Relaxed structures: P42/mnm MgF2(110) on I-42d CuInSe2(101)

2 cells of MgF2(110) on 1 of CuInSe2(101), with [001] along [010]; the film is strained by +0.0% and −4.4% in the plane and +1.5% along its normal. The learned potential PET-MAD placed the film on the substrate, for up to three pairs of terminations. DFT then relaxed up to 6 Å on each side of the interface, with the rest of the substrate held and the rest of the film rigid, and the same atoms of each slab alone.

The interface (10 Cu, 48 F, 10 In, 24 Mg and 20 Se atoms), relaxed in r2SCAN+rVV10:
112
Lattice="5.7861 0 0 2.893 6.4874 0 0 0 60.48" pbc="T T F"
Se 1.609 2.059 7.544
Cu 5.787 0.679 8.318
Cu 6.081 3.376 8.913
Se 7.09 5.729 9.092
In 2.775 1.387 9.736
Se 4.431 3.284 10.551
In 2.871 5.309 11.14
Se 1.455 0.802 11.942
Cu 5.786 2.654 12.434
Se 7.058 4.598 13.082
Cu 2.893 0.055 13.729
Se 4.34 1.922 14.22
In 2.893 3.944 15.024
Se 4.514 5.888 15.671
In 5.786 1.345 16.318
Se 7.233 3.368 17.122
Cu 5.786 5.234 17.613
Se 4.165 0.691 18.26
Cu 2.893 2.635 18.908
Se 4.34 4.502 19.399
In 5.786 0.037 20.203
Se 1.621 1.981 20.85
In 5.786 3.926 21.497
Se 7.233 5.948 22.301
Cu 2.893 1.327 22.792
Se 4.165 3.271 23.439
Cu 2.893 5.216 24.087
Se 1.446 0.595 24.578
In 5.786 2.617 25.381
Se 7.407 4.561 26.029
In 2.893 0.018 26.676
Se 4.324 2.046 27.481
Cu 2.818 3.866 28.015
Se 4.13 5.834 28.557
Cu 5.714 1.244 29.279
Se 7.169 3.129 29.815
In 5.813 5.28 30.459
Se 4.55 0.602 31.269
In 3.148 2.679 31.704
Se 4.138 4.935 32.403
F 2.11 2.143 33.685
F 4.885 2.133 33.842
F 3.454 0.056 34.944
F 0.593 0.085 35.017
Mg 6.385 2.053 34.971
F 6.428 4.022 35.037
Mg 4.906 5.222 35.027
Mg 3.489 2.029 35.107
Mg 7.821 5.333 35.202
F 3.417 3.995 35.264
F 2.004 1.991 36.375
F 4.958 1.999 36.413
F 4.932 5.326 37.05
F 7.795 5.371 37.115
F 0.585 0.768 38.423
F 3.465 0.778 38.405
Mg 2.02 2.066 38.374
Mg 4.922 2.062 38.385
F 3.47 3.364 38.36
F 6.366 3.369 38.377
Mg 3.479 5.313 38.395
Mg 6.351 5.319 38.412
F 4.914 5.311 39.714
F 7.807 5.311 39.714
F 2.021 2.062 40.378
F 4.914 2.062 40.378
F 0.575 0.118 41.695
F 3.468 0.118 41.695
Mg 3.468 2.064 41.692
Mg 6.361 2.064 41.692
F 3.468 4.011 41.689
F 6.361 4.011 41.689
Mg 4.915 5.308 41.692
Mg 7.808 5.308 41.692
F 2.021 2.067 43.006
F 4.914 2.067 43.006
F 4.914 5.305 43.67
F 7.807 5.305 43.67
F 0.575 0.767 44.981
F 3.468 0.767 44.981
Mg 2.022 2.065 44.984
Mg 4.915 2.065 44.984
F 3.468 3.362 44.987
F 6.361 3.362 44.987
Mg 3.468 5.308 44.984
Mg 6.361 5.308 44.984
F 4.914 5.311 46.298
F 7.807 5.311 46.298
F 2.021 2.062 46.962
F 4.914 2.062 46.962
Mg 3.467 2.065 48.244
Mg 6.36 2.065 48.244
F 0.573 0.12 48.294
F 3.466 0.12 48.294
F 3.466 4.008 48.284
F 6.359 4.008 48.284
Mg 4.913 5.308 48.331
Mg 7.806 5.308 48.331
F 2.021 2.069 49.569
F 4.914 2.069 49.569
F 4.915 5.302 50.321
F 7.808 5.302 50.321
Mg 2.021 2.063 51.474
Mg 4.914 2.063 51.474
F 0.574 0.821 51.696
F 3.467 0.821 51.696
F 3.467 3.304 51.712
F 6.36 3.304 51.712
Mg 3.469 5.306 51.748
Mg 6.362 5.306 51.748
F 4.915 5.313 52.943
F 7.808 5.313 52.943

The strained slab of P42/mnm MgF2(110) alone (48 F and 24 Mg atoms), relaxed in r2SCAN+rVV10:
72
Lattice="5.7861 0 0 2.893 6.4874 0 0 0 33.6" pbc="T T F"
F 2.005 2.066 7.196
F 4.898 2.066 7.196
F 0.559 0.059 8.437
F 3.452 0.059 8.437
Mg 3.452 2.062 8.376
Mg 6.345 2.062 8.375
F 3.452 4.064 8.444
F 6.345 4.065 8.444
Mg 4.898 5.306 8.651
Mg 7.791 5.306 8.651
F 2.005 2.059 9.816
F 4.898 2.06 9.816
F 4.898 5.307 10.566
F 7.791 5.307 10.566
F 0.559 0.763 11.845
F 3.452 0.763 11.845
Mg 2.005 2.062 11.801
Mg 4.898 2.062 11.801
F 3.452 3.362 11.846
F 6.345 3.362 11.845
Mg 3.452 5.307 11.889
Mg 6.345 5.307 11.889
F 4.898 5.308 13.175
F 7.791 5.308 13.175
F 2.005 2.059 13.839
F 4.898 2.059 13.839
F 3.452 4.008 15.15
F 6.345 4.008 15.15
F 0.559 0.115 15.156
F 3.452 0.115 15.156
Mg 3.452 2.062 15.153
Mg 6.345 2.062 15.153
Mg 4.899 5.305 15.153
Mg 7.792 5.305 15.153
F 2.005 2.064 16.467
F 4.898 2.064 16.467
F 4.898 5.302 17.131
F 7.791 5.302 17.131
F 0.559 0.764 18.442
F 3.452 0.764 18.442
Mg 2.006 2.062 18.445
Mg 4.899 2.062 18.445
F 3.452 3.359 18.448
F 6.345 3.359 18.448
Mg 3.452 5.305 18.445
Mg 6.345 5.305 18.445
F 4.898 5.308 19.759
F 7.791 5.308 19.759
F 2.005 2.059 20.423
F 4.898 2.059 20.423
Mg 3.451 2.062 21.704
Mg 6.345 2.062 21.704
F 3.45 4.005 21.745
F 6.343 4.005 21.745
F 0.557 0.118 21.755
F 3.45 0.118 21.755
Mg 4.897 5.305 21.792
Mg 7.79 5.305 21.792
F 2.005 2.066 23.029
F 4.898 2.066 23.029
F 4.899 5.299 23.781
F 7.792 5.299 23.781
Mg 2.005 2.061 24.935
Mg 4.898 2.061 24.935
F 0.558 0.818 25.156
F 3.451 0.818 25.156
F 3.451 3.301 25.173
F 6.344 3.301 25.173
Mg 3.453 5.303 25.209
Mg 6.346 5.303 25.209
F 4.899 5.31 26.404
F 7.792 5.31 26.404

The interface (10 Cu, 48 F, 10 In, 24 Mg and 20 Se atoms), relaxed in r2SCAN+rVV10:
112
Lattice="5.7861 0 0 2.893 6.4874 0 0 0 60.48" pbc="T T F"
Se 7.171 5.8 7.498
Se 4.601 3.359 8.666
In 3.33 1.174 8.873
In 2.916 5.156 9.44
Se 1.32 0.78 10.401
Cu 5.642 2.715 10.723
Se 7.078 4.567 11.435
Cu 2.911 0.029 12.064
Se 4.328 1.921 12.592
In 2.893 3.944 13.387
Se 4.514 5.888 14.034
In 5.786 1.345 14.681
Se 7.233 3.368 15.485
Cu 5.786 5.234 15.976
Se 4.165 0.691 16.623
Cu 2.893 2.635 17.271
Se 4.34 4.502 17.762
In 5.786 0.037 18.565
Se 1.621 1.981 19.213
In 5.786 3.926 19.86
Se 7.233 5.948 20.664
Cu 2.893 1.327 21.155
Se 4.165 3.271 21.802
Cu 2.893 5.216 22.45
Se 1.446 0.595 22.941
In 5.786 2.617 23.744
Se 7.407 4.561 24.392
In 2.893 0.018 25.039
Se 4.34 2.041 25.843
Cu 2.893 3.907 26.334
Se 4.165 5.852 26.981
Cu 5.758 1.288 27.643
Se 1.442 3.146 28.099
In 5.81 5.177 28.891
Se 4.485 0.67 29.596
In 2.812 2.59 30.252
Se 4.263 4.665 30.921
Cu 0.334 0.288 31.238
Cu 5.913 3.64 32.142
Se 1.553 1.896 32.4
F 2.669 5.135 33.796
F 5.602 5.068 33.795
F 4.116 0.638 34.995
F 4.127 3.137 34.997
Mg 4.121 5.124 35.017
Mg 2.651 1.893 35.125
Mg 7.036 5.143 35.058
F 1.212 0.604 35.153
Mg 5.566 1.881 35.237
F 6.993 3.17 35.221
F 2.69 5.139 36.427
F 5.563 5.147 36.413
F 2.693 1.875 37.107
F 5.547 1.87 37.151
Mg 1.234 1.883 38.44
F 4.121 3.829 38.422
F 7.015 3.828 38.416
Mg 2.676 5.128 38.409
Mg 5.567 5.126 38.401
F 4.123 6.426 38.435
F 7.012 6.421 38.431
Mg 4.113 1.881 38.461
F 2.674 1.886 39.753
F 5.567 1.886 39.753
F 2.674 5.125 40.417
F 5.567 5.125 40.417
F 1.227 0.586 41.728
F 4.12 0.586 41.728
Mg 2.674 1.884 41.731
Mg 5.567 1.884 41.731
F 4.12 3.181 41.734
F 7.013 3.181 41.734
Mg 4.12 5.127 41.731
Mg 7.013 5.127 41.731
F 2.674 5.13 43.045
F 5.567 5.13 43.045
F 2.674 1.881 43.709
F 5.567 1.881 43.709
Mg 1.227 1.884 45.023
Mg 4.12 1.884 45.023
F 4.12 3.83 45.02
F 7.013 3.83 45.02
Mg 2.674 5.128 45.023
Mg 5.567 5.128 45.023
F 4.12 6.425 45.026
F 7.013 6.425 45.026
F 2.674 1.886 46.337
F 5.567 1.886 46.337
F 2.674 5.125 47.001
F 5.567 5.125 47.001
F 1.225 0.584 48.323
F 4.118 0.584 48.323
F 4.119 3.184 48.334
F 7.012 3.184 48.334
Mg 4.12 5.128 48.283
Mg 7.013 5.128 48.283
Mg 2.672 1.883 48.37
Mg 5.565 1.883 48.37
F 2.673 5.132 49.608
F 5.566 5.132 49.608
F 2.674 1.878 50.36
F 5.567 1.878 50.36
Mg 2.673 5.126 51.513
Mg 5.566 5.126 51.513
F 4.119 3.884 51.735
F 7.012 3.884 51.735
Mg 1.228 1.882 51.787
Mg 4.121 1.882 51.787
F 4.12 6.367 51.751
F 7.013 6.367 51.751
F 2.674 1.888 52.983
F 5.567 1.888 52.983
